Relaxed point defects in Mg2CdO3 (P-3m1)

Each is one defect in a periodic cell, named by the atoms that it adds and removes. Nearby atoms may have rearranged, and its site needn't be the most stable one. Unless it was free, the lattice is the bulk crystal's, which may come from another functional.

Cd in place of one O atom (Cd13Mg24O35, charge -3, atomic moments summing to 0.6 μB), loosely relaxed in r2SCAN:
72
Lattice="6.1595 0 -7.7029 -3.0797 5.3343 -7.7029 3.0797 5.3343 7.7029" pbc="T T T"
O 3.081 5.329 -11.581
Mg 1.299 6.116 -10.462
Mg 4.818 6.059 -10.453
Mg 3.073 3.605 -10.328
O 4.745 4.308 -9.374
O 1.391 4.351 -9.391
Cd 3.057 7.084 -8.947
Cd 1.558 2.704 -7.762
Cd 0.17 5.433 -7.755
Cd 5.991 5.404 -7.752
Cd 4.611 2.681 -7.724
Cd 3.08 5.161 -7.366
Cd 4.748 8.086 -7.393
O 4.618 0.885 -6.202
O 0.004 3.55 -6.246
O 6.159 3.555 -6.198
O -1.536 6.224 -6.196
O 6.235 8.931 -6.059
O 3.086 3.465 -6.02
O 1.492 6.209 -5.929
O 4.673 6.203 -5.943
O 3.072 8.946 -5.916
Mg 3.042 1.733 -5.084
Mg -1.487 4.434 -5.085
Mg 6.159 1.78 -5.031
Mg 1.529 4.408 -5.002
Mg 4.629 4.429 -4.993
Mg -0.02 7.121 -4.996
Mg 3.083 7.111 -4.983
Mg 6.202 7.12 -5.009
Mg 4.635 9.786 -5.003
O 1.498 2.648 -3.887
O 4.625 2.662 -3.86
O 0.024 5.258 -3.892
O 6.216 5.388 -3.889
O 3.072 5.318 -3.815
O 1.518 8.017 -3.806
O 4.645 7.996 -3.823
Mg 1.462 0.878 -2.665
Mg 0.06 3.488 -2.673
Mg 6.198 3.805 -2.731
Mg 1.599 6.181 -2.655
Mg 4.626 6.304 -2.658
Mg 7.73 6.304 -2.667
Mg 2.996 8.85 -2.664
Mg 3.128 3.538 -2.62
Mg -0.038 8.865 -2.618
O 4.609 4.609 -1.655
O 2.925 1.747 -1.645
O 7.765 4.615 -1.649
O 0.123 7.041 -1.641
O 0.004 1.78 -1.503
O 1.552 4.424 -1.51
O 3.076 7.113 -1.515
O 6.175 7.137 -1.521
O 1.515 9.785 -1.508
Cd 3.091 5.314 -0.05
Cd 1.556 2.667 -0.014
Cd 6.172 5.155 -0.045
Cd 1.516 8.003 -0.047
Cd 4.496 2.754 0.328
O 4.614 6.229 1.449
O 1.543 6.222 1.453
O 3.005 3.606 1.661
Mg 1.52 4.496 2.626
Mg 3.08 7.111 2.586
Mg 4.585 4.483 2.701
O 1.541 2.669 3.842
O 3.086 5.385 3.815
O 6.069 5.363 3.806
O 1.577 7.969 3.805
Cd 3.084 5.332 7.69

One O vacancy (Cd28Mg56O83, charge +2), relaxed in r2SCAN:
167
Lattice="0 10.6686 -7.7029 0 10.6686 7.7029 10.7791 8.0014 0" pbc="T T T"
O 1.538 11.558 -6.172
O 3.065 14.22 -6.178
O 6.148 14.224 -6.188
O 7.688 16.887 -6.2
O 10.776 16.903 -6.181
O 9.234 19.559 -6.172
Mg 1.552 9.759 -5.082
Mg 3.103 12.448 -5.081
Mg 1.55 15.139 -5.08
Mg 7.685 15.113 -5.05
Mg 6.136 17.773 -5.062
Mg 9.22 17.759 -5.082
Mg 6.158 12.452 -5.049
Mg 4.611 15.113 -5.047
Mg 10.778 15.121 -5.043
Mg 10.776 20.45 -5.04
O 0 5.342 -3.856
O 3.111 10.651 -3.876
O 6.167 10.674 -3.853
O 4.605 18.669 -3.855
O 7.661 18.651 -3.875
O 1.541 8.027 -3.844
O 1.49 13.309 -3.781
O 4.596 13.324 -3.839
O 7.694 13.344 -3.846
O 3.054 15.992 -3.84
O 6.141 15.996 -3.849
O 9.233 16.027 -3.842
O 10.776 18.723 -3.786
O 9.283 21.311 -3.784
Mg 1.681 11.477 -2.772
Mg -0.001 14.391 -2.77
Mg 9.094 19.478 -2.773
Mg 1.542 6.233 -2.651
Mg 3.107 8.871 -2.667
Mg 6.166 8.891 -2.656
Mg 4.65 11.55 -2.664
Mg 7.703 11.564 -2.652
Mg 6.149 14.225 -2.653
Mg 9.236 14.234 -2.651
Mg 1.546 16.925 -2.664
Mg 4.608 16.886 -2.655
Mg 7.668 16.87 -2.664
Mg 6.123 19.549 -2.666
Mg 3.077 19.563 -2.656
Mg 3.066 14.219 -2.646
Mg 10.778 16.907 -2.65
Mg 7.71 22.221 -2.648
O 1.541 4.455 -1.508
O 3.075 7.132 -1.513
O 6.163 7.115 -1.514
O 4.611 9.789 -1.52
O 7.702 9.787 -1.509
O 1.496 9.869 -1.498
O 2.985 12.442 -1.495
O 6.142 12.451 -1.506
O 9.237 12.457 -1.507
O 1.486 15.038 -1.493
O 4.597 15.103 -1.5
O 7.697 15.132 -1.508
O 10.777 15.142 -1.508
O 0.001 17.772 -1.516
O 3.069 17.768 -1.51
O 6.161 17.784 -1.519
O 9.279 17.869 -1.498
O 4.633 20.445 -1.513
O 7.793 20.442 -1.498
O 9.294 23.037 -1.494
O 6.184 23.103 -1.503
Cd -0.001 0.011 0.001
Cd 1.537 2.67 0.001
Cd 0.001 5.337 -0.005
Cd 3.083 5.334 -0.005
Cd 6.156 5.336 -0.002
Cd 1.546 8 -0.004
Cd 4.623 7.998 -0.004
Cd 7.7 8.005 -0.006
Cd 3.104 10.66 0.007
Cd 6.165 10.669 -0.003
Cd 9.245 10.67 0.002
Cd 4.63 13.337 0.007
Cd 7.698 13.336 -0.003
Cd 3.082 16.015 0.005
Cd 6.153 16.001 0.004
Cd 9.232 16.002 -0.003
Cd 1.535 18.679 -0.003
Cd 4.617 18.669 -0.002
Cd 7.677 18.66 0.005
Cd 3.078 21.343 -0.005
Cd 6.152 21.338 -0.003
Cd 4.62 24.01 -0.004
Cd 7.693 24.019 0.005
Cd 10.777 24.035 0.012
Cd 9.238 26.681 -0.002
Cd 0.001 10.638 0.052
Cd 1.574 13.36 0.057
Cd 9.208 21.361 0.054
O 1.539 6.231 1.502
O 4.605 6.221 1.511
O -0.001 8.898 1.508
O 3.069 8.9 1.504
O 6.147 8.893 1.501
O 1.522 11.578 1.477
O 4.621 11.567 1.511
O 7.708 11.554 1.523
O 10.777 11.56 1.532
O 0.003 14.21 1.481
O 3.087 14.233 1.515
O 6.169 14.225 1.514
O 9.238 14.233 1.502
O 1.542 16.895 1.512
O 4.628 16.896 1.508
O 7.71 16.901 1.505
O 3.084 19.557 1.499
O 6.172 19.57 1.503
O 9.266 19.58 1.475
O 4.623 22.229 1.503
O 7.7 22.236 1.511
O 9.236 24.897 1.513
Mg -0.001 7.128 2.643
Mg 3.074 7.12 2.649
Mg 7.669 9.781 2.622
Mg 9.226 12.472 2.622
Mg 4.634 20.444 2.641
Mg 1.543 9.776 2.666
Mg 4.613 9.782 2.651
Mg 0.004 12.456 2.68
Mg 3.098 12.457 2.671
Mg 6.165 12.451 2.659
Mg 1.554 15.131 2.671
Mg 4.633 15.12 2.661
Mg 7.701 15.123 2.652
Mg 3.09 17.782 2.652
Mg 6.165 17.784 2.654
Mg 9.237 17.778 2.667
Mg 7.693 20.459 2.667
Mg 9.231 23.132 2.67
O -0.001 5.373 3.83
O 1.538 8.011 3.85
O 0.003 10.677 3.842
O 3.079 10.677 3.843
O 1.544 13.344 3.845
O 9.241 16.012 3.849
O 4.629 18.671 3.845
O 7.711 18.682 3.84
O 9.245 21.346 3.843
O 6.176 10.658 3.86
O 4.632 13.335 3.857
O 7.723 13.325 3.861
O 3.084 16.012 3.854
O 6.17 16.003 3.852
Mg 0 8.899 5.05
Mg 6.166 14.224 5.049
Mg 9.232 14.258 5.039
Mg 4.628 16.892 5.045
Mg 7.7 16.897 5.048
Mg 1.544 11.563 5.051
Mg 4.626 11.561 5.051
Mg 0.002 14.234 5.053
Mg 3.086 14.231 5.053
Mg 9.241 19.565 5.051
O 1.543 9.782 6.194
O 3.086 12.45 6.195
O 0.003 12.453 6.193
O 4.626 15.116 6.194
O 7.711 15.1 6.194
O 9.243 17.784 6.194

One Cd vacancy (Cd27Mg56O84, charge -2), relaxed in r2SCAN:
167
Lattice="0 10.6686 -7.7029 0 10.6686 7.7029 10.7791 8.0014 0" pbc="T T T"
O 3.072 14.226 -6.198
O 6.15 14.225 -6.192
O 7.692 16.888 -6.18
O 1.593 11.588 -6.115
O 10.776 16.825 -6.113
O 9.181 19.589 -6.114
Mg 1.499 9.801 -5.096
Mg 6.155 12.445 -5.055
Mg 1.537 15.1 -5.053
Mg 4.616 15.113 -5.055
Mg 7.707 15.121 -5.055
Mg 6.17 17.786 -5.054
Mg 9.276 17.801 -5.095
Mg 10.778 20.402 -5.097
Mg 3.077 12.446 -5.046
Mg 10.778 15.112 -5.043
O 0 5.334 -3.851
O 6.158 10.67 -3.854
O 7.695 13.335 -3.853
O 3.081 16.002 -3.851
O 4.619 18.668 -3.852
O 1.549 7.99 -3.826
O 3.091 10.663 -3.829
O 1.541 13.347 -3.83
O 4.619 13.336 -3.849
O 6.153 16 -3.847
O 9.226 15.991 -3.827
O 7.684 18.664 -3.827
O 10.777 18.667 -3.834
O 9.235 21.348 -3.829
Mg -0.001 8.884 -2.661
Mg 3.079 8.89 -2.657
Mg 7.712 11.547 -2.651
Mg 1.54 11.556 -2.662
Mg 4.622 11.55 -2.652
Mg 3.073 14.227 -2.651
Mg 6.158 14.222 -2.655
Mg 1.537 16.905 -2.65
Mg 4.614 16.893 -2.651
Mg 7.7 16.892 -2.659
Mg 3.079 19.559 -2.659
Mg 9.236 19.559 -2.661
Mg 10.778 22.224 -2.659
Mg 1.545 6.219 -2.646
Mg 6.173 8.882 -2.65
Mg 9.235 14.219 -2.648
Mg 6.155 19.559 -2.647
Mg 7.701 22.229 -2.648
O 1.549 4.442 -1.505
O 0 7.104 -1.501
O 3.088 7.109 -1.5
O 6.164 7.116 -1.505
O 1.539 9.776 -1.503
O 4.625 9.779 -1.506
O 7.699 9.78 -1.524
O 3.079 12.446 -1.505
O 6.156 12.443 -1.513
O 9.234 12.442 -1.507
O 1.535 15.116 -1.506
O 4.614 15.112 -1.509
O 7.69 15.108 -1.501
O 0.001 17.78 -1.523
O 3.073 17.778 -1.506
O 6.15 17.779 -1.501
O 9.236 17.778 -1.502
O 7.696 20.45 -1.503
O 10.777 20.444 -1.504
O 4.62 20.454 -1.506
O 6.162 23.119 -1.512
O 9.243 23.119 -1.507
Cd 1.462 2.527 0
Cd 0.003 5.29 -0.002
Cd 3.073 5.304 0.001
Cd 6.186 5.346 -0.002
Cd 1.547 7.989 0.001
Cd 4.657 7.993 0.001
Cd 7.861 7.998 0
Cd 9.323 10.524 -0.001
Cd 6.197 10.647 0.002
Cd 0 10.668 0
Cd 3.09 10.663 -0.001
Cd 1.538 13.345 -0.001
Cd 4.626 13.335 -0.001
Cd 7.719 13.302 -0.001
Cd 3.061 16.036 0.001
Cd 6.153 16.003 0.001
Cd 9.241 15.992 0.001
Cd 4.582 18.691 -0.002
Cd 7.689 18.675 0.001
Cd 1.456 18.814 0.001
Cd 2.918 21.34 0
Cd 6.122 21.345 -0.001
Cd 9.232 21.349 -0.001
Cd 4.593 23.992 0.003
Cd 7.706 24.034 -0.001
Cd 10.776 24.048 0.002
Cd 9.317 26.81 0
O 1.536 6.219 1.507
O 4.617 6.218 1.512
O 0.002 8.893 1.504
O 3.083 8.888 1.503
O 6.159 8.884 1.506
O 1.543 11.56 1.502
O 4.628 11.559 1.501
O 7.706 11.56 1.505
O 10.778 11.557 1.523
O 0 14.233 1.501
O 3.089 14.23 1.501
O 6.165 14.226 1.508
O 9.244 14.222 1.506
O 1.545 16.896 1.506
O 4.623 16.895 1.513
O 7.7 16.892 1.505
O 3.08 19.558 1.524
O 6.154 19.559 1.506
O 9.24 19.562 1.503
O 4.615 22.222 1.505
O 7.691 22.229 1.5
O 9.229 24.896 1.505
Mg 3.078 7.109 2.648
Mg 4.624 9.779 2.647
Mg 1.544 15.119 2.648
Mg 4.606 20.456 2.65
Mg 9.234 23.119 2.646
Mg 0.002 7.114 2.659
Mg 1.543 9.779 2.661
Mg 7.7 9.778 2.659
Mg 3.079 12.446 2.659
Mg 6.165 12.445 2.651
Mg 9.242 12.432 2.65
Mg 0.001 12.452 2.661
Mg 4.621 15.116 2.655
Mg 7.706 15.111 2.651
Mg 3.067 17.79 2.651
Mg 6.157 17.788 2.652
Mg 9.239 17.782 2.662
Mg 7.7 20.448 2.657
O 1.543 7.99 3.829
O 0.002 10.67 3.833
O 3.095 10.674 3.827
O 1.553 13.347 3.826
O 4.626 13.338 3.847
O 6.16 16.002 3.849
O 9.238 15.991 3.83
O 7.688 18.675 3.829
O 9.229 21.348 3.826
O 0 5.334 3.851
O 6.16 10.669 3.852
O 7.698 13.336 3.851
O 3.084 16.003 3.853
O 4.621 18.668 3.854
Mg 0.001 14.225 5.043
Mg 7.702 16.892 5.046
Mg 0.001 8.936 5.097
Mg 1.503 11.537 5.095
Mg 4.609 11.552 5.054
Mg 3.072 14.217 5.055
Mg 6.163 14.225 5.055
Mg 9.242 14.238 5.053
Mg 4.624 16.893 5.055
Mg 9.28 19.537 5.096
O 1.598 9.749 6.114
O 0.003 12.513 6.113
O 9.186 17.75 6.115
O 3.087 12.45 6.18
O 4.629 15.113 6.192
O 7.707 15.111 6.198
